Relaxed structures: Fm-3m Rh(110) on I-43d Bi4Ge3O12(110)

8 cells of Rh(110) on 1 of Bi4Ge3O12(110), with [1-12] along [1-1-1]; the film is strained by −2.5% and −2.5% in the plane and +2.1% along its normal. The learned potential PET-MAD placed the film on the substrate, for up to three pairs of terminations. DFT then relaxed up to 6 Å on each side of the interface, with the rest of the substrate held and the rest of the film rigid, and the same atoms of each slab alone.

The interface (20 Bi, 15 Ge, 60 O and 72 Rh atoms), relaxed in r2SCAN+rVV10:
167
Lattice="9.0655 0 0 -3.0218 8.5471 0 0 0 43.2" pbc="T T F"
O -1.287 8.081 6.739
Bi 5.073 5.189 6.766
O -0.347 1.881 6.985
O 3.769 3.574 6.963
O 3.972 7.096 7.25
Bi 0.608 7.351 7.372
O 4.489 0.717 7.638
Ge -0.754 3.341 7.696
O 6.662 3.804 7.723
Ge 3.784 2.236 8.106
O 0.282 4.64 8.088
Bi 0.719 0.427 8.294
O 2.104 2.038 8.603
O 4.859 5.429 8.879
Ge 3.72 6.842 8.969
O 2.05 6.434 9.242
O -0.496 7.616 9.224
O 4.614 2.66 9.62
Bi 1.54 4.257 9.883
O -0.164 2.74 10.133
Bi 6.154 4.168 10.137
O 4.165 7.857 10.316
Ge -0.712 6.901 10.805
O 6.664 6.498 10.991
Bi 5.021 0.708 11.073
O 0.082 5.369 11.083
O 6.562 2.21 11.475
O 4.602 4.797 11.506
Ge -0.755 2.137 11.691
O -0.094 8.079 11.931
O -0.094 0.56 12.09
O 2.07 4.037 12.331
Bi 5.039 7.126 12.3
O 3.974 1.998 12.5
Ge 3.777 3.739 12.616
O 2.927 8.455 12.901
O -0.559 3.107 13.141
Bi 2.017 0.704 13.541
Bi 0.507 4.978 13.541
O -2.07 7.381 13.941
O 4.438 4.181 14.181
Ge 2.266 8.013 14.466
O 2.463 6.272 14.582
Bi 6.55 2.853 14.782
O 0.559 8.31 14.751
O -1.605 4.833 14.992
O 1.416 3.806 15.151
Ge -2.266 6.41 15.392
O 6.138 0.467 15.632
O 5.092 6.508 15.791
O 1.605 1.161 16.032
Bi 3.528 4.99 16.002
O 8.114 2.276 16.201
Ge 0.755 2.671 16.317
O 5.485 3.441 16.602
O -1.417 6.919 16.842
Bi 3.013 0 17.242
Bi 7.546 0 17.242
O 3.116 6.919 17.642
O 0.952 3.441 17.882
Ge 5.288 2.671 18.167
O 3.581 2.276 18.283
O 6.138 1.161 18.452
Bi -1.004 4.99 18.483
O 0.559 6.508 18.692
O 1.605 0.467 18.852
Ge 2.247 6.424 19.091
O 5.994 3.779 19.299
O 2.92 4.832 19.424
Bi 2.014 2.843 19.688
O 5.134 8.294 19.786
O -2.005 6.301 19.897
Ge -2.216 8.017 20.07
O 0.062 4.387 20.315
O 2.493 7.365 20.552
Bi 4.872 5.053 20.799
Bi 6.538 0.68 20.907
O 3.927 3.099 21.256
O -0.428 2.084 21.673
O -1.614 8.405 21.718
Ge -0.664 3.835 21.792
O 6.639 4.065 21.936
O 4.393 0.679 22.387
Bi 0.491 7.264 22.462
O 4.498 8.184 22.656
Ge 3.841 2.296 22.814
O 4 5.338 22.818
O -0.063 4.615 23.239
Bi 0.247 0.908 23.353
O 2.259 2.172 23.587
Ge 4.017 6.807 23.762
O 2.221 7.134 24.008
O 4.916 2.946 24.073
Bi 6.521 4.537 24.127
O -0.459 7.349 24.383
Rh 7.057 1.981 25.621
Rh -0.359 4.086 25.578
Rh 0.918 6.369 25.604
Rh 5.416 6.366 25.632
Rh -1.866 8.266 25.596
Rh 2.489 1.988 25.681
Rh 3.997 4.077 25.685
Rh 2.483 8.429 25.709
Rh 0.247 1.95 26.931
Rh 4.804 1.994 27.017
Rh 1.763 4.143 26.99
Rh 6.295 4.119 26.999
Rh -1.238 6.229 27.003
Rh 3.239 6.265 26.997
Rh 4.806 8.415 26.972
Rh 0.249 8.412 27.072
Rh 2.508 1.994 28.314
Rh 7.064 1.992 28.347
Rh -0.493 4.109 28.275
Rh 4.04 4.14 28.333
Rh -2.015 8.377 28.348
Rh 2.523 8.411 28.348
Rh 1.008 6.253 28.371
Rh 5.534 6.267 28.359
Rh 0.259 1.982 29.72
Rh 4.784 1.996 29.739
Rh 1.765 4.117 29.732
Rh 6.301 4.126 29.736
Rh -1.259 6.246 29.727
Rh 3.266 6.264 29.737
Rh 0.247 8.407 29.743
Rh 4.788 8.404 29.723
Rh 2.518 1.988 31.084
Rh 7.051 1.988 31.084
Rh -0.503 4.125 31.084
Rh 4.029 4.125 31.084
Rh 1.008 6.262 31.084
Rh 5.54 6.262 31.084
Rh -2.014 8.399 31.084
Rh 2.518 8.399 31.084
Rh 0.252 1.988 32.401
Rh 4.785 1.988 32.401
Rh 1.763 4.125 32.401
Rh 6.296 4.125 32.401
Rh -1.259 6.261 32.401
Rh 3.274 6.261 32.401
Rh 0.252 8.398 32.401
Rh 4.785 8.398 32.401
Rh 2.519 1.989 33.787
Rh 7.052 1.989 33.787
Rh -0.502 4.125 33.787
Rh 4.03 4.125 33.787
Rh 1.008 6.262 33.787
Rh 5.541 6.262 33.787
Rh -2.014 8.399 33.787
Rh 2.519 8.399 33.787
Rh 0.253 1.986 35.167
Rh 4.785 1.986 35.167
Rh 1.764 4.123 35.167
Rh 6.296 4.123 35.167
Rh -1.258 6.26 35.167
Rh 3.275 6.26 35.167
Rh 0.253 8.397 35.167
Rh 4.785 8.397 35.167
Rh 2.521 1.986 36.417
Rh 7.054 1.986 36.417
Rh -0.501 4.122 36.417
Rh 4.032 4.122 36.417
Rh 1.01 6.259 36.417
Rh 5.543 6.259 36.417
Rh -2.012 8.396 36.417
Rh 2.521 8.396 36.417

The slab of I-43d Bi4Ge3O12(110) alone (20 Bi, 15 Ge and 60 O atoms), relaxed in r2SCAN+rVV10:
95
Lattice="9.0655 0 0 -3.0218 8.5471 0 0 0 30.72" pbc="T T F"
Bi 5.073 5.189 6.72
O -1.287 8.081 6.693
O -0.347 1.881 6.939
O 3.769 3.574 6.917
O 3.972 7.096 7.204
Bi 0.608 7.351 7.326
O 4.489 0.717 7.592
Ge -0.754 3.341 7.649
O 6.662 3.804 7.677
O 0.282 4.64 8.041
Ge 3.784 2.236 8.06
Bi 0.719 0.427 8.248
O 2.104 2.038 8.557
O 4.859 5.429 8.833
Ge 3.72 6.842 8.923
O 2.05 6.434 9.196
O -0.496 7.616 9.178
O 4.614 2.66 9.574
Bi 1.54 4.257 9.837
O -0.164 2.74 10.087
Bi 6.154 4.168 10.091
O 4.165 7.857 10.27
Ge -0.712 6.901 10.759
O 6.664 6.498 10.945
Bi 5.021 0.708 11.027
O 0.082 5.369 11.037
O 6.562 2.21 11.429
O 4.602 4.797 11.46
Ge -0.755 2.137 11.645
O -0.094 8.079 11.885
O -0.094 0.56 12.044
O 2.07 4.037 12.285
Bi 5.039 7.126 12.254
O 3.974 1.998 12.454
Ge 3.777 3.739 12.57
O 2.927 8.455 12.855
O -0.559 3.107 13.095
Bi 2.017 0.704 13.495
Bi 0.507 4.978 13.495
O -2.07 7.381 13.895
O 4.438 4.181 14.135
Ge 2.266 8.013 14.42
O 2.463 6.272 14.536
Bi 6.55 2.853 14.736
O 0.559 8.31 14.705
O -1.605 4.833 14.945
O 1.416 3.806 15.105
Ge -2.266 6.41 15.345
O 6.138 0.467 15.586
O 5.092 6.508 15.745
O 1.605 1.161 15.986
Bi 3.528 4.99 15.955
O 8.114 2.276 16.155
Ge 0.755 2.671 16.271
O 5.485 3.441 16.556
O -1.417 6.919 16.796
Bi 3.013 0 17.196
Bi 7.546 0 17.196
O 3.116 6.919 17.596
O 0.952 3.441 17.836
Ge 5.288 2.671 18.121
O 3.581 2.276 18.237
O 6.138 1.161 18.406
Bi -1.004 4.99 18.436
O 0.559 6.508 18.646
O 1.605 0.467 18.806
Ge 2.25 6.368 19.062
O 6.088 3.739 19.233
O 2.89 4.751 19.208
Bi 2.011 2.803 19.663
O -2.146 6.339 19.726
O 5.009 8.357 19.659
Ge -2.352 8.059 19.93
O -0.024 4.466 20.402
Bi 4.904 5.044 20.509
O 2.665 7.066 20.697
Bi 6.596 0.93 20.873
O 3.978 3.092 21.046
O -1.821 8.533 21.517
O -0.691 2.065 21.558
Ge -0.846 3.797 21.789
O 6.462 4.237 21.804
O 4.168 0.536 22.08
Bi 0.073 7.23 22.452
Ge 3.803 2.187 22.571
Ge 3.24 6.859 22.566
O 4.222 8.289 22.557
O 4.334 5.504 22.753
O 2.127 2.379 23.019
Bi 0.641 0.918 23.378
O -0.733 4.272 23.461
O 1.86 6.691 23.544
O 5.034 2.691 23.727
Bi 6.049 4.508 23.88
O -1.042 7.958 24.024

The strained slab of Fm-3m Rh(110) alone (72 Rh atoms), relaxed in r2SCAN+rVV10:
72
Lattice="9.0655 0 0 -3.0218 8.5471 0 0 0 24" pbc="T T F"
Rh 2.517 2.014 6.655
Rh 7.05 2.014 6.655
Rh -0.505 4.151 6.655
Rh 4.028 4.151 6.655
Rh 1.006 6.288 6.655
Rh 5.539 6.288 6.655
Rh -2.015 8.425 6.655
Rh 2.517 8.425 6.655
Rh 0.249 2.015 7.908
Rh 4.782 2.015 7.908
Rh 1.76 4.152 7.908
Rh 6.293 4.152 7.908
Rh -1.262 6.288 7.908
Rh 3.271 6.288 7.908
Rh 0.249 8.425 7.908
Rh 4.782 8.425 7.908
Rh 2.515 2.017 9.284
Rh 7.048 2.017 9.284
Rh -0.507 4.154 9.284
Rh 4.026 4.154 9.284
Rh 1.004 6.29 9.284
Rh 5.537 6.29 9.284
Rh -2.018 8.427 9.284
Rh 2.515 8.427 9.284
Rh 0.248 2.017 10.669
Rh 4.781 2.017 10.669
Rh 1.759 4.153 10.669
Rh 6.292 4.153 10.669
Rh -1.263 6.29 10.669
Rh 3.27 6.29 10.669
Rh 0.248 8.427 10.669
Rh 4.781 8.427 10.669
Rh 2.515 2.017 12.012
Rh 7.048 2.017 12.012
Rh -0.507 4.154 12.012
Rh 4.026 4.154 12.012
Rh 1.004 6.29 12.012
Rh 5.537 6.29 12.012
Rh -2.018 8.427 12.012
Rh 2.515 8.427 12.012
Rh 0.248 2.017 13.328
Rh 4.781 2.017 13.328
Rh 1.759 4.153 13.328
Rh 6.292 4.153 13.328
Rh -1.263 6.29 13.328
Rh 3.27 6.29 13.328
Rh 0.248 8.427 13.328
Rh 4.781 8.427 13.328
Rh 2.515 2.017 14.714
Rh 7.048 2.017 14.714
Rh -0.506 4.154 14.714
Rh 4.026 4.154 14.714
Rh 1.005 6.291 14.714
Rh 5.537 6.291 14.714
Rh -2.017 8.427 14.714
Rh 2.515 8.427 14.714
Rh 0.249 2.015 16.095
Rh 4.782 2.015 16.095
Rh 1.76 4.152 16.095
Rh 6.293 4.152 16.095
Rh -1.262 6.288 16.095
Rh 3.271 6.288 16.095
Rh 0.249 8.425 16.095
Rh 4.782 8.425 16.095
Rh 2.517 2.014 17.345
Rh 7.05 2.014 17.345
Rh -0.505 4.151 17.345
Rh 4.028 4.151 17.345
Rh 1.006 6.288 17.345
Rh 5.539 6.288 17.345
Rh -2.016 8.425 17.345
Rh 2.517 8.425 17.345

The interface (20 Bi, 15 Ge, 60 O and 72 Rh atoms), relaxed in r2SCAN+rVV10:
167
Lattice="9.0655 0 0 -3.0218 8.5471 0 0 0 44.8" pbc="T T F"
O -0.522 5.05 7.038
Bi 6.123 1.476 7.578
O 4.325 2.734 7.551
O -0.042 2.118 7.923
Ge -0.662 3.753 8.146
Bi 0.481 6.662 8.469
O 6.802 3.193 8.717
O 4.332 8.471 8.855
O 4.68 0.608 8.973
Ge 3.792 2.171 9.099
O 2.119 2.22 9.519
O 0.114 4.721 9.473
Bi 0.384 0.941 9.634
O 5.021 5.793 9.579
O 2.286 6.306 9.64
Ge 3.891 7.072 9.844
O -0.602 7.506 10.132
O 4.424 2.897 10.575
Bi 5.996 4.375 10.804
Bi 1.683 4.272 10.959
O 0.12 2.567 11.215
O 3.914 7.711 11.496
Ge -0.724 6.911 11.795
O 6.667 6.494 12.029
Bi 5.073 0.734 12.088
O 0.231 5.469 12.116
O 6.624 2.236 12.284
O 4.579 4.805 12.486
Ge -0.755 2.137 12.702
O -0.094 8.079 12.942
O -0.094 0.56 13.102
O 2.07 4.037 13.342
Bi 5.039 7.126 13.312
O 3.974 1.998 13.511
Ge 3.777 3.739 13.627
O 2.927 8.455 13.912
O -0.559 3.107 14.152
Bi 2.017 0.704 14.552
Bi 0.507 4.978 14.552
O -2.07 7.381 14.953
O 4.438 4.181 15.192
Ge 2.266 8.013 15.477
O 2.463 6.272 15.593
Bi 6.55 2.853 15.793
O 0.559 8.31 15.762
O -1.605 4.833 16.003
O 1.416 3.806 16.162
Ge -2.266 6.41 16.403
O 6.138 0.467 16.643
O 5.092 6.508 16.803
O 1.605 1.161 17.043
Bi 3.528 4.99 17.013
O 8.114 2.276 17.212
Ge 0.755 2.671 17.328
O 5.485 3.441 17.613
O -1.417 6.919 17.853
Bi 3.013 0 18.253
Bi 7.546 0 18.253
O 3.116 6.919 18.654
O 0.952 3.441 18.893
Ge 5.288 2.671 19.178
O 3.581 2.276 19.294
O 6.138 1.161 19.463
Bi -1.004 4.99 19.494
O 0.559 6.508 19.704
O 1.605 0.467 19.863
Ge 2.275 6.426 20.099
O 5.811 3.801 20.406
O 5.145 8.265 20.644
Bi 1.984 2.863 20.722
O 2.88 4.892 20.677
O -1.993 6.231 20.985
Ge -2.23 7.966 21.025
O -0.165 3.966 21.19
O 2.383 7.61 21.417
Bi 6.716 0.885 21.855
Bi 5.09 4.804 22.209
O -1.526 8.5 22.556
O 3.798 3.22 22.909
Ge -0.702 3.877 22.877
O 6.649 3.64 23.064
Bi 0.878 7.29 23.088
O 0.013 2.29 23.212
O 4.747 8.189 23.31
O 4.943 0.729 23.353
O 0.028 5.196 23.72
O 2.547 6.371 24.002
Ge 4.188 2.078 24.207
Bi 0.598 0.629 24.373
Ge 3.916 7.282 24.591
O 2.716 1.302 24.86
O 5.161 6.157 25.042
Bi 1.515 4.193 25.503
O 6.4 0.067 25.605
O 5.071 2.776 25.56
Rh 6.61 1.833 26.878
Rh 2.23 1.707 26.978
Rh 3.843 3.792 26.95
Rh -0.834 3.898 27.03
Rh 5.3 5.97 27.044
Rh 0.621 6.099 27.069
Rh -2.304 8.125 27.056
Rh 2.162 8.163 27.117
Rh -0.117 1.73 28.214
Rh 2.993 5.983 28.247
Rh 1.46 3.872 28.329
Rh 4.457 1.742 28.411
Rh 6.01 3.849 28.384
Rh -1.568 6.005 28.373
Rh 4.46 8.147 28.372
Rh -0.064 8.164 28.398
Rh 6.75 1.734 29.701
Rh 2.169 1.761 29.652
Rh -0.793 3.859 29.718
Rh 3.702 3.884 29.689
Rh 0.709 6 29.718
Rh 5.208 6.019 29.686
Rh 2.208 8.135 29.725
Rh -2.363 8.166 29.707
Rh -0.059 1.735 31.09
Rh 4.457 1.739 31.093
Rh 1.458 3.865 31.094
Rh 5.981 3.877 31.081
Rh -1.582 6.014 31.09
Rh 2.963 5.997 31.095
Rh -0.071 8.149 31.088
Rh 4.462 8.148 31.108
Rh 2.202 1.736 32.443
Rh 6.735 1.736 32.443
Rh -0.82 3.873 32.443
Rh 3.713 3.873 32.443
Rh 0.691 6.009 32.443
Rh 5.224 6.009 32.443
Rh -2.33 8.146 32.443
Rh 2.202 8.146 32.443
Rh -0.064 1.735 33.759
Rh 4.468 1.735 33.759
Rh 1.447 3.872 33.759
Rh 5.979 3.872 33.759
Rh -1.575 6.009 33.759
Rh 2.958 6.009 33.759
Rh -0.064 8.146 33.759
Rh 4.468 8.146 33.759
Rh 2.203 1.736 35.145
Rh 6.736 1.736 35.145
Rh -0.819 3.873 35.145
Rh 3.714 3.873 35.145
Rh 0.692 6.009 35.145
Rh 5.225 6.009 35.145
Rh -2.33 8.146 35.145
Rh 2.203 8.146 35.145
Rh -0.063 1.734 36.526
Rh 4.469 1.734 36.526
Rh 1.447 3.871 36.526
Rh 5.98 3.871 36.526
Rh -1.574 6.007 36.526
Rh 2.958 6.007 36.526
Rh -0.063 8.144 36.526
Rh 4.469 8.144 36.526
Rh 2.205 1.733 37.776
Rh 6.737 1.733 37.776
Rh -0.817 3.87 37.776
Rh 3.716 3.87 37.776
Rh 0.694 6.007 37.776
Rh 5.226 6.007 37.776
Rh -2.328 8.143 37.776
Rh 2.205 8.143 37.776

The slab of I-43d Bi4Ge3O12(110) alone (20 Bi, 15 Ge and 60 O atoms), relaxed in r2SCAN+rVV10:
95
Lattice="9.0655 0 0 -3.0218 8.5471 0 0 0 32" pbc="T T F"
O -0.522 5.05 6.641
Bi 6.123 1.476 7.181
O 4.325 2.734 7.154
O -0.042 2.118 7.526
Ge -0.662 3.753 7.749
Bi 0.481 6.662 8.072
O 6.802 3.193 8.319
O 4.332 8.471 8.457
O 4.68 0.608 8.575
Ge 3.792 2.171 8.702
O 2.119 2.22 9.121
O 0.114 4.721 9.076
Bi 0.384 0.941 9.237
O 5.021 5.793 9.181
O 2.286 6.306 9.243
Ge 3.891 7.072 9.446
O -0.602 7.506 9.735
O 4.424 2.897 10.177
Bi 5.996 4.375 10.407
Bi 1.683 4.272 10.562
O 0.12 2.567 10.818
O 3.914 7.711 11.099
Ge -0.724 6.911 11.397
O 6.667 6.494 11.632
Bi 5.073 0.734 11.691
O 0.231 5.469 11.719
O 6.624 2.236 11.887
O 4.579 4.805 12.088
Ge -0.755 2.137 12.304
O -0.094 8.079 12.545
O -0.094 0.56 12.704
O 2.07 4.037 12.945
Bi 5.039 7.126 12.914
O 3.974 1.998 13.114
Ge 3.777 3.739 13.23
O 2.927 8.455 13.515
O -0.559 3.107 13.755
Bi 2.017 0.704 14.155
Bi 0.507 4.978 14.155
O -2.07 7.381 14.555
O 4.438 4.181 14.795
Ge 2.266 8.013 15.08
O 2.463 6.272 15.195
Bi 6.55 2.853 15.395
O 0.559 8.31 15.365
O -1.605 4.833 15.605
O 1.416 3.806 15.765
Ge -2.266 6.41 16.005
O 6.138 0.467 16.246
O 5.092 6.508 16.405
O 1.605 1.161 16.646
Bi 3.528 4.99 16.615
O 8.114 2.276 16.815
Ge 0.755 2.671 16.931
O 5.485 3.441 17.216
O -1.417 6.919 17.456
Bi 3.013 0 17.856
Bi 7.546 0 17.856
O 3.116 6.919 18.256
O 0.952 3.441 18.496
Ge 5.288 2.671 18.781
O 3.581 2.276 18.896
O 6.138 1.161 19.066
Bi -1.004 4.99 19.096
O 0.559 6.508 19.306
O 1.605 0.467 19.466
Ge 2.269 6.439 19.738
O 5.901 3.706 20.064
O 2.914 4.856 20.173
O 5.075 8.393 20.239
Bi 1.966 2.913 20.314
O -2.19 6.31 20.383
Ge -2.319 8.068 20.609
O -0.081 4.125 20.876
O 2.415 7.478 21.138
Bi 6.545 0.849 21.494
Bi 5.279 5.193 21.539
O -1.762 8.329 22.233
Ge -0.649 3.873 22.559
O -0.744 2.124 22.712
O 6.784 4.485 22.76
O 4.559 0.846 22.858
O 4.547 8.021 22.862
Bi 0.715 7.285 23.032
O 2.311 2.66 23.248
O 0.451 4.78 23.571
O 3.949 5.275 23.661
Bi 0.26 0.5 24.019
Ge 3.487 1.551 24.067
Ge 3.949 6.987 24.206
O 2.649 0.035 24.494
O 2.234 7.127 24.535
Bi 2.419 4.204 24.741
O 3.894 2.646 25.33
O 5.226 7.47 25.255
